Relaxed structures: I-42d CuGaS2(101) on R-3m Ba3V2O8(01-12)

3 cells of CuGaS2(101) on 2 of Ba3V2O8(01-12), with [13-1] along [20-2-1]; the film is strained by −1.6% and −1.9% in the plane and +1.7% along its normal. The learned potential PET-MAD placed the film on the substrate, for up to three pairs of terminations. DFT then relaxed up to 6 Å on each side of the interface, with the rest of the substrate held and the rest of the film rigid, and the same atoms of each slab alone.

The interface (24 Ba, 30 Cu, 30 Ga, 64 O, 60 S and 16 V atoms), relaxed in r2SCAN+rVV10:
224
Lattice="5.7508 7.8337 0 -5.7508 7.8337 0 0 0 56" pbc="T T F"
O -0.013 6.183 6.823
O -0.013 14.017 6.823
Ba -2.883 5.485 7.391
Ba 2.868 5.485 7.391
O -0.033 1.034 7.632
O -0.033 8.868 7.632
V -0.01 7.279 8.114
V -0.01 15.112 8.114
O 1.462 3.849 8.923
O -1.462 3.852 8.927
O -1.462 11.685 8.927
O 1.462 11.683 8.923
O -4.303 7.022 9.061
O -1.448 7.007 9.083
O 1.448 7.022 9.061
O 4.303 7.007 9.083
Ba -2.868 9.367 9.153
Ba 2.883 9.367 9.153
V 0 3.64 9.8
V 0 11.474 9.8
O 0.001 2.114 10.559
O 0.001 9.947 10.559
Ba -2.874 5.387 10.908
Ba 2.877 5.387 10.908
O 0 4.824 11.047
O 0 12.658 11.047
O -2.877 8.113 11.479
O 2.874 8.113 11.479
Ba 0.001 7.557 11.637
Ba 0.001 15.391 11.637
O -2.874 10.846 11.976
O 2.877 10.846 11.976
V -2.875 9.316 12.702
V 2.875 9.316 12.702
O -4.274 5.928 13.396
O -1.476 5.928 13.396
O 1.476 5.928 13.396
O 4.274 5.927 13.396
Ba 0 3.612 13.538
Ba 0 11.446 13.538
O -4.274 9.13 13.681
O -1.476 9.13 13.681
O 1.476 9.13 13.681
O 4.275 9.13 13.681
V -2.875 5.742 14.375
V 2.875 5.742 14.375
O -2.875 4.199 15.097
O 2.875 4.199 15.097
Ba 0 7.494 15.388
Ba 0 15.327 15.388
O -2.875 6.955 15.591
O 2.875 6.955 15.591
O 0 2.38 15.997
O 0 10.214 15.997
Ba -2.875 9.675 16.2
Ba 2.875 9.675 16.2
O 0 5.136 16.491
O 0 12.97 16.491
V 0 3.593 17.213
V 0 11.427 17.213
O -4.352 8.038 17.907
O -1.399 8.038 17.907
O 1.399 8.038 17.907
O 4.352 8.038 17.907
Ba -2.875 5.723 18.049
Ba 2.875 5.723 18.049
O -1.399 3.407 18.192
O 1.399 3.407 18.192
O -1.399 11.241 18.192
O 1.399 11.241 18.192
V 0 0.019 18.886
V 0 7.852 18.886
O 0.026 6.315 19.589
O -0.017 14.142 19.581
Ba -2.886 9.607 19.922
Ba 2.89 9.586 19.954
O 0.004 1.217 20.117
O -0.028 9.047 20.127
O -2.839 4.429 20.488
O 2.889 4.529 20.517
Ba 0.02 3.959 20.704
Ba -0.024 11.785 20.68
O -2.927 7.161 20.823
O 2.904 7.268 21.121
V -2.873 5.679 21.66
V 2.909 5.699 21.786
O 1.482 2.425 22.423
O 1.548 10.036 22.432
O -1.402 5.544 22.534
Ba -5.647 7.764 22.482
Ba 0.007 7.79 22.498
O 1.425 13.287 22.532
O -1.434 2.147 22.622
O -1.378 13.296 22.631
O 1.462 5.519 22.684
O -1.485 10.083 22.723
V -3.015 9.805 23.496
V 2.869 9.957 23.531
O -3.221 8.18 23.683
Ba 0.17 11.704 24.222
Ba -0.084 4.161 24.319
O 2.815 11.348 24.439
O 2.573 8.566 24.607
O -3.232 10.72 24.994
S -1.085 7.384 26.006
S -1.581 13.193 26.061
S -0.846 1.939 26.262
Ga 2.86 8.878 26.457
Ga -2.92 11.492 26.656
Ga -2.723 6.415 27.122
S -4.646 7.462 27.067
S 1.059 10.184 27.052
S 1.002 4.85 27.256
Ga -0.559 8.777 27.734
Ga -0.57 3.4 27.925
Ga -0.708 14.135 27.883
S -2.351 10.078 28.343
S 3.234 7.6 28.387
S -2.403 4.689 28.471
Cu -4.068 8.689 28.927
Cu 1.602 6.174 29.01
Cu 1.489 11.323 28.98
S -0.153 7.494 29.591
S -0.178 12.73 29.596
S -0.062 2.15 29.721
Cu -1.873 6.117 30.158
Cu 3.833 8.78 30.219
Cu -1.898 11.345 30.184
S 2.142 4.88 30.804
S -3.599 7.463 30.808
S 2.102 10.113 30.809
Ga 0.408 3.561 31.427
Ga 0.378 8.766 31.405
Ga 0.387 13.993 31.404
S -1.351 4.881 32.014
S 4.4 7.492 32.014
S -1.351 10.103 32.014
Ga 2.666 6.157 32.62
Ga -3.085 8.768 32.62
Ga 2.666 11.38 32.62
S 0.928 2.265 33.21
S 0.928 7.488 33.21
S 0.928 12.71 33.21
Cu -0.791 6.137 33.823
Cu 4.96 8.748 33.823
Cu -0.791 11.359 33.823
S 3.223 4.863 34.417
S -2.528 7.474 34.417
S 3.223 10.086 34.417
Cu 1.492 3.522 35.019
Cu -4.259 6.133 35.019
Cu 1.492 8.745 35.019
S -0.23 4.872 35.625
S -0.23 10.094 35.625
S -0.23 15.316 35.625
Ga -1.973 3.546 36.213
Ga 3.777 6.158 36.213
Ga -1.973 8.769 36.213
S 2.047 7.492 36.826
S -3.704 10.103 36.826
S 2.047 12.714 36.826
Ga 0.313 0.935 37.433
Ga 0.313 6.157 37.433
Ga 0.313 11.38 37.433
S -1.425 2.265 38.023
S -1.425 7.488 38.023
S -1.425 12.71 38.023
Cu -3.144 6.137 38.636
Cu 2.607 8.748 38.636
Cu -3.144 11.359 38.636
S 0.87 4.863 39.23
S -4.88 7.474 39.23
S 0.87 10.086 39.23
Cu -0.861 3.522 39.831
Cu -0.861 8.745 39.831
Cu -0.861 13.967 39.831
S -2.583 4.872 40.438
S 3.168 7.483 40.438
S -2.583 10.094 40.438
Ga 1.425 6.158 41.025
Ga -4.326 8.769 41.025
Ga 1.425 11.38 41.025
S -0.306 2.269 41.639
S -0.306 7.492 41.639
S -0.306 12.714 41.639
Ga -2.039 6.157 42.246
Ga 3.712 8.768 42.246
Ga -2.039 11.38 42.246
S 1.973 4.877 42.836
S -3.777 7.488 42.836
S 1.973 10.099 42.836
Cu 0.254 3.526 43.448
Cu 0.254 8.748 43.448
Cu 0.254 13.971 43.448
S -1.482 4.863 44.042
S 4.268 7.474 44.042
S -1.482 10.086 44.042
Cu 2.524 6.144 44.639
Cu -3.227 8.755 44.639
Cu 2.524 11.366 44.639
S 0.804 2.274 45.257
S 0.804 7.496 45.257
S 0.804 12.719 45.257
Ga -0.94 6.176 45.825
Ga 4.81 8.787 45.825
Ga -0.94 11.399 45.825
S 3.035 4.854 46.432
S -2.716 7.465 46.432
S 3.035 10.076 46.432
Ga 1.346 3.471 47.167
Ga -4.405 6.082 47.167
Ga 1.346 8.693 47.167
S -0.507 4.787 47.6
S 5.244 7.398 47.6
S -0.507 10.009 47.6
Cu -2.565 3.854 47.949
Cu 3.186 6.465 47.949
Cu -2.565 9.076 47.949
Cu 0.646 1.05 48.591
Cu 0.646 6.273 48.591
Cu 0.646 11.495 48.591
S -3.811 5.228 49.164
S 1.939 7.839 49.164
S -3.811 10.45 49.164

The strained slab of I-42d CuGaS2(101) alone (30 Cu, 30 Ga and 60 S atoms), relaxed in r2SCAN+rVV10:
120
Lattice="5.7508 7.8337 0 -5.7508 7.8337 0 0 0 38.4" pbc="T T F"
S -1.216 2.259 7.622
S -1.215 7.481 7.622
S -1.216 12.704 7.623
S 1 4.958 8.657
Ga -2.815 6.521 8.736
S -4.751 7.569 8.657
Ga 2.935 9.133 8.736
S 1 10.18 8.657
Ga -2.816 11.744 8.736
Ga -0.619 3.553 9.343
Ga -0.619 8.775 9.343
Ga -0.619 13.998 9.343
S -2.433 4.799 10.082
S 3.318 7.41 10.082
S -2.433 10.021 10.082
Cu 1.537 6.076 10.563
Cu -4.214 8.687 10.564
Cu 1.537 11.299 10.563
S -0.142 2.273 11.199
S -0.142 7.495 11.199
S -0.142 12.718 11.199
Cu -1.886 6.169 11.802
Cu 3.865 8.78 11.802
Cu -1.886 11.392 11.802
S 2.116 4.88 12.421
S -3.635 7.492 12.421
S 2.116 10.103 12.421
Ga 0.37 3.553 13.008
Ga 0.37 8.775 13.008
Ga 0.37 13.998 13.008
S -1.362 4.894 13.621
S 4.389 7.505 13.621
S -1.362 10.117 13.621
Ga 2.655 6.171 14.228
Ga -3.096 8.782 14.228
Ga 2.655 11.393 14.228
S 0.917 2.279 14.818
S 0.917 7.501 14.818
S 0.917 12.724 14.818
Cu -0.802 6.15 15.431
Cu 4.949 8.762 15.431
Cu -0.802 11.373 15.431
S 3.212 4.877 16.024
S -2.539 7.488 16.024
S 3.212 10.099 16.024
Cu 1.481 3.535 16.626
Cu -4.27 6.147 16.626
Cu 1.481 8.758 16.626
S -0.241 4.885 17.233
S -0.241 10.107 17.233
S -0.241 15.33 17.233
Ga -1.984 3.56 17.82
Ga 3.767 6.171 17.82
Ga -1.984 8.782 17.82
S 2.036 7.505 18.434
S -3.715 10.117 18.434
S 2.036 12.728 18.434
Ga 0.302 0.948 19.041
Ga 0.302 6.171 19.041
Ga 0.302 11.393 19.041
S -1.436 2.279 19.631
S -1.436 7.501 19.631
S -1.436 12.724 19.631
Cu 2.596 3.539 20.243
Cu -3.155 6.15 20.243
Cu 2.596 8.762 20.243
S 0.859 4.877 20.837
S -4.891 7.488 20.837
S 0.859 10.099 20.837
Cu -0.872 3.535 21.439
Cu -0.872 8.758 21.439
Cu -0.872 13.98 21.439
S -2.594 4.885 22.046
S 3.157 7.496 22.046
S -2.594 10.107 22.046
Ga 1.414 6.171 22.633
Ga -4.337 8.782 22.633
Ga 1.414 11.394 22.633
S -0.317 2.283 23.247
S -0.317 7.505 23.247
S -0.317 12.728 23.247
Ga -2.05 6.171 23.854
Ga 3.701 8.782 23.854
Ga -2.05 11.393 23.854
S 1.962 4.89 24.444
S -3.789 7.501 24.444
S 1.962 10.113 24.444
Cu 0.243 3.539 25.056
Cu 0.243 8.762 25.056
Cu 0.243 13.984 25.056
S -1.493 4.877 25.65
S 4.257 7.488 25.65
S -1.493 10.099 25.65
Cu 2.513 6.157 26.247
Cu -3.238 8.768 26.247
Cu 2.513 11.38 26.247
S 0.793 2.287 26.865
S 0.793 7.51 26.865
S 0.793 12.732 26.865
Ga -0.951 6.189 27.433
Ga 4.799 8.801 27.433
Ga -0.951 11.412 27.433
S 3.024 4.867 28.04
S -2.727 7.478 28.04
S 3.024 10.09 28.04
Ga 1.335 3.484 28.775
Ga -4.416 6.095 28.775
Ga 1.335 8.707 28.775
S -0.518 4.8 29.208
S 5.233 7.412 29.208
S -0.518 10.023 29.208
Cu -2.576 3.867 29.557
Cu 3.175 6.479 29.557
Cu -2.576 9.09 29.557
Cu 0.635 1.064 30.198
Cu 0.635 6.286 30.198
Cu 0.635 11.509 30.198
S 1.928 2.63 30.772
S -3.822 5.241 30.772
S 1.928 7.852 30.772

The interface (24 Ba, 30 Cu, 30 Ga, 64 O, 60 S and 16 V atoms), relaxed in r2SCAN+rVV10:
224
Lattice="5.7508 7.8337 0 -5.7508 7.8337 0 0 0 56" pbc="T T F"
O -0.013 6.183 6.782
O -0.013 14.017 6.782
Ba -2.883 5.485 7.351
Ba 2.868 5.485 7.351
O -0.033 1.034 7.591
O -0.033 8.868 7.591
V -0.01 7.279 8.073
V -0.01 15.112 8.073
O 1.462 3.849 8.882
O -1.462 3.852 8.887
O -1.462 11.685 8.887
O 1.462 11.683 8.882
O -4.303 7.022 9.02
O -1.448 7.007 9.042
O 1.448 7.022 9.02
O 4.303 7.007 9.042
Ba -2.868 9.367 9.112
Ba 2.883 9.367 9.112
V 0 3.64 9.759
V 0 11.474 9.759
O 0.001 2.114 10.518
O 0.001 9.947 10.518
Ba -2.874 5.387 10.867
Ba 2.877 5.387 10.867
O 0 4.824 11.006
O 0 12.658 11.006
O -2.877 8.113 11.438
O 2.874 8.113 11.438
Ba 0.001 7.557 11.596
Ba 0.001 15.391 11.596
O -2.874 10.846 11.935
O 2.877 10.846 11.935
V -2.875 9.316 12.661
V 2.875 9.316 12.661
O -4.274 5.928 13.355
O -1.476 5.928 13.355
O 1.476 5.928 13.355
O 4.274 5.927 13.355
Ba 0 3.612 13.497
Ba 0 11.446 13.497
O -4.274 9.13 13.64
O -1.476 9.13 13.64
O 1.476 9.13 13.64
O 4.275 9.13 13.64
V -2.875 5.742 14.334
V 2.875 5.742 14.334
O -2.875 4.199 15.056
O 2.875 4.199 15.056
Ba 0 7.494 15.347
Ba 0 15.327 15.347
O -2.875 6.955 15.55
O 2.875 6.955 15.55
O 0 2.38 15.956
O 0 10.214 15.956
Ba -2.875 9.675 16.159
Ba 2.875 9.675 16.159
O 0 5.136 16.45
O 0 12.97 16.45
V 0 3.593 17.172
V 0 11.427 17.172
O -4.352 8.038 17.866
O -1.399 8.038 17.866
O 1.399 8.038 17.866
O 4.352 8.038 17.866
Ba -2.875 5.723 18.008
Ba 2.875 5.723 18.008
O -1.399 3.407 18.151
O 1.399 3.407 18.151
O -1.399 11.241 18.151
O 1.399 11.241 18.151
V 0 0.019 18.845
V 0 7.852 18.845
O -0.052 6.28 19.472
O 0.025 14.177 19.616
Ba -2.849 9.597 19.895
Ba 2.867 9.595 19.906
O 0.019 1.247 20.04
O 0.007 9.016 20.114
O -2.872 4.506 20.508
O 2.83 4.46 20.451
Ba -0.008 3.969 20.612
Ba 0.031 11.778 20.697
O 2.744 7.186 20.779
O -2.897 7.238 21.148
V 2.799 5.715 21.622
V -2.865 5.654 21.791
Ba -5.613 7.736 22.301
O -1.43 10.257 22.341
O 4.154 9.764 22.411
O 1.515 2.175 22.475
O 1.357 5.492 22.507
O -1.465 13.456 22.49
Ba -0.063 7.839 22.639
O -1.417 5.417 22.661
O 1.438 10.22 22.684
O 1.433 13.272 22.678
V -2.755 10.015 23.397
V 2.829 9.686 23.517
O 2.489 8.076 24.048
Ba 0 3.708 24.119
O -2.452 8.532 24.211
Ba -0.318 12.237 24.371
O -2.829 11.286 24.492
O 3.348 10.707 24.8
Cu 2.108 7.071 25.599
Cu -3.384 8.7 25.914
S -5.279 7.553 26.09
Cu 2.345 11.283 26.322
S 0.809 5.451 26.379
S 0.476 10.053 26.357
Cu 4.911 8.886 27.3
Cu -0.958 6.287 27.387
S -2.857 5.172 27.533
S -2.933 10.263 27.511
S 2.958 7.848 27.618
Cu -0.96 11.283 27.555
Ga -4.628 6.578 28.026
Ga 1.263 4.048 28.075
Ga 1.17 9.105 28.243
S -0.493 2.687 28.719
S -0.556 13.032 28.778
S -0.584 7.813 28.916
Ga -2.306 3.904 29.382
Ga 3.454 6.529 29.402
Ga -2.377 9.111 29.414
S -4.09 7.738 29.945
S 1.751 5.171 30.001
S 1.72 10.418 30.019
Cu -0.014 1.342 30.517
Cu 0 6.461 30.622
Cu -0.039 11.735 30.572
S -1.774 5.183 31.192
S 4.007 7.825 31.191
S -1.782 10.412 31.192
Cu 2.231 3.904 31.786
Cu -3.52 6.515 31.786
Cu 2.231 9.126 31.786
S 0.509 2.554 32.392
S 0.509 7.777 32.392
S 0.509 12.999 32.392
Ga -1.234 3.879 32.98
Ga 4.517 6.49 32.98
Ga -1.234 9.102 32.98
S 2.786 5.156 33.593
S -2.965 7.768 33.593
S 2.786 10.379 33.593
Ga 1.053 6.491 34.2
Ga -4.698 9.102 34.2
Ga 1.052 11.713 34.2
S -0.686 5.16 34.79
S 5.065 7.771 34.79
S -0.686 10.383 34.79
Cu -2.405 6.511 35.403
Cu 3.346 9.122 35.403
Cu -2.405 11.734 35.403
S 1.609 2.562 35.997
S 1.609 7.785 35.997
S 1.609 13.007 35.997
Cu -0.121 3.903 36.599
Cu -0.122 9.126 36.599
Cu -0.121 14.348 36.599
S -1.844 2.554 37.205
S -1.844 7.777 37.205
S -1.844 12.999 37.205
Ga 2.164 6.49 37.792
Ga -3.587 9.102 37.792
Ga 2.164 11.713 37.792
S 0.433 5.156 38.406
S -5.317 7.768 38.406
S 0.433 10.379 38.406
Ga -1.3 6.491 39.013
Ga 4.45 9.102 39.013
Ga -1.3 11.713 39.013
S -3.039 5.16 39.603
S 2.712 7.771 39.603
S -3.039 10.383 39.603
Cu 0.993 3.9 40.215
Cu -4.757 6.511 40.215
Cu 0.993 9.122 40.215
S -0.743 2.562 40.809
S -0.743 7.785 40.809
S -0.743 13.007 40.809
Cu -2.474 3.904 41.411
Cu 3.276 6.515 41.411
Cu -2.474 9.126 41.411
S 1.554 5.165 42.018
S -4.197 7.777 42.018
S 1.554 10.388 42.018
Ga -0.189 1.268 42.605
Ga -0.189 6.49 42.605
Ga -0.189 11.713 42.605
S -1.919 5.156 43.219
S 3.832 7.767 43.219
S -1.919 10.379 43.219
Ga 2.098 3.88 43.826
Ga -3.653 6.491 43.826
Ga 2.098 9.102 43.826
S 0.352 2.555 44.409
S 0.352 7.777 44.409
S 0.352 13 44.409
Cu -1.402 3.856 45.038
Cu 4.349 6.468 45.038
Cu -1.402 9.079 45.038
S 2.595 5.163 45.634
S -3.156 7.774 45.634
S 2.595 10.385 45.634
Cu 0.924 1.392 46.281
Cu 0.924 6.615 46.281
Cu 0.924 11.837 46.281
S -0.85 5.249 46.747
S 4.901 7.861 46.747
S -0.85 10.472 46.747
Ga -2.667 6.482 47.488
Ga 3.084 9.093 47.488
Ga -2.667 11.704 47.488
Ga -0.472 3.51 48.079
Ga -0.472 8.732 48.079
Ga -0.472 13.955 48.079
S 1.468 2.474 48.203
S 1.468 7.697 48.203
S 1.468 12.919 48.203
S 3.681 5.176 49.205
S -2.07 7.787 49.205
S 3.681 10.398 49.205

The strained slab of I-42d CuGaS2(101) alone (30 Cu, 30 Ga and 60 S atoms), relaxed in r2SCAN+rVV10:
120
Lattice="5.7508 7.8337 0 -5.7508 7.8337 0 0 0 38.4" pbc="T T F"
S 0.54 4.824 7.635
S -5.211 7.435 7.635
S 0.54 10.046 7.635
Cu 1.845 6.391 8.161
Cu -3.906 9.002 8.161
Cu 1.845 11.614 8.161
Cu -0.706 0.984 8.849
Cu -0.706 6.207 8.849
Cu -0.705 11.429 8.849
S -2.759 5.249 9.186
S 2.992 7.861 9.186
S -2.759 10.472 9.186
Ga 1.157 3.977 9.632
Ga -4.594 6.589 9.632
Ga 1.157 9.2 9.632
S -0.524 2.582 10.361
S -0.524 7.804 10.361
S -0.524 13.027 10.361
Ga -2.302 3.874 10.975
Ga 3.448 6.485 10.975
Ga -2.302 9.097 10.975
S 1.71 5.156 11.54
S -4.041 7.767 11.54
S 1.71 10.379 11.54
Cu -0.007 1.281 12.149
Cu -0.007 6.504 12.149
Cu -0.007 11.726 12.149
S -1.756 5.183 12.758
S 3.995 7.794 12.758
S -1.756 10.405 12.758
Cu 2.24 3.899 13.349
Cu -3.511 6.511 13.349
Cu 2.24 9.122 13.349
S 0.517 2.55 13.956
S 0.517 7.772 13.956
S 0.517 12.995 13.956
Ga -1.226 3.875 14.543
Ga 4.525 6.486 14.543
Ga -1.226 9.097 14.543
S 2.794 5.152 15.157
S -2.956 7.763 15.157
S 2.795 10.374 15.157
Ga 1.061 6.487 15.764
Ga -4.69 9.098 15.764
Ga 1.061 11.709 15.764
S -0.677 5.156 16.354
S 5.073 7.767 16.354
S -0.677 10.379 16.354
Cu -2.396 6.507 16.966
Cu 3.354 9.118 16.966
Cu -2.396 11.729 16.966
S 1.618 2.558 17.56
S 1.618 7.781 17.56
S 1.618 13.003 17.56
Cu -0.113 3.899 18.162
Cu -0.113 9.122 18.162
Cu -0.113 14.344 18.162
S -1.836 2.55 18.768
S -1.836 7.772 18.768
S -1.836 12.995 18.768
Ga 2.172 6.486 19.356
Ga -3.579 9.097 19.356
Ga 2.172 11.709 19.356
S 0.442 5.152 19.97
S -5.309 7.763 19.97
S 0.442 10.374 19.97
Ga -1.292 6.487 20.577
Ga 4.459 9.098 20.577
Ga -1.292 11.709 20.577
S -3.03 5.156 21.166
S 2.721 7.767 21.166
S -3.03 10.379 21.166
Cu 1.002 3.896 21.779
Cu -4.749 6.507 21.779
Cu 1.002 9.118 21.779
S -0.735 2.558 22.373
S -0.735 7.781 22.373
S -0.735 13.003 22.373
Cu -2.466 3.899 22.975
Cu 3.285 6.511 22.975
Cu -2.466 9.122 22.975
S 1.562 5.161 23.581
S -4.188 7.772 23.581
S 1.562 10.384 23.581
Ga -0.18 1.264 24.169
Ga -0.18 6.486 24.169
Ga -0.18 11.709 24.169
S -1.911 5.152 24.782
S 3.84 7.763 24.782
S -1.911 10.374 24.782
Ga 2.106 3.875 25.389
Ga -3.645 6.487 25.389
Ga 2.106 9.098 25.389
S 0.36 2.551 25.972
S 0.36 7.773 25.972
S 0.361 12.996 25.972
Cu -1.394 3.852 26.602
Cu 4.357 6.464 26.602
Cu -1.394 9.075 26.602
S 2.603 5.159 27.197
S -3.148 7.77 27.197
S 2.603 10.381 27.197
Cu 0.932 1.388 27.844
Cu 0.932 6.61 27.844
Cu 0.932 11.833 27.844
S -0.842 5.245 28.31
S 4.909 7.856 28.31
S -0.842 10.468 28.31
Ga -2.659 6.478 29.052
Ga 3.092 9.089 29.052
Ga -2.659 11.7 29.052
Ga -0.464 3.505 29.643
Ga -0.464 8.728 29.643
Ga -0.464 13.95 29.643
S 1.477 2.47 29.766
S 1.477 7.693 29.766
S 1.477 12.915 29.766
S 3.689 5.171 30.768
S -2.062 7.782 30.768
S 3.689 10.394 30.768
